Relaxed structures from a DFT study of gaseous SF3Cl; name: chlorotrifluorosulfur

They can include metastable forms and fragments. An ion may have rearranged or come apart. Learned potentials proposed many of the starting structures.

The neutral form of SF3Cl (1 Cl, 3 F and 1 S atoms, singlet), relaxed in ωB97X-D3(BJ):
5
pbc="F F F"
S 0.366 0.016 -0.315
F 0.27 -1.645 -0.372
F 0.386 1.662 -0.063
F 0.609 -0.137 1.225
Cl -1.631 0.104 -0.475

The cation of SF3Cl (1 Cl, 3 F and 1 S atoms, charge +1, doublet), relaxed in ωB97X-D3(BJ):
5
pbc="F F F"
S 0.094 0.011 0.503
F 0.525 -1.146 -0.365
F 0.449 1.159 -0.41
F 1.309 0.07 1.407
Cl -2.377 -0.095 -1.135

The anion of SF3Cl (1 Cl, 3 F and 1 S atoms, charge -1, doublet), relaxed in ωB97X-D3(BJ):
5
pbc="F F F"
S 0.284 0.003 -0.087
F 0.126 -1.716 -0.086
F 0.208 1.682 0.308
F 1.12 -0.181 1.331
Cl -1.737 0.211 -1.466
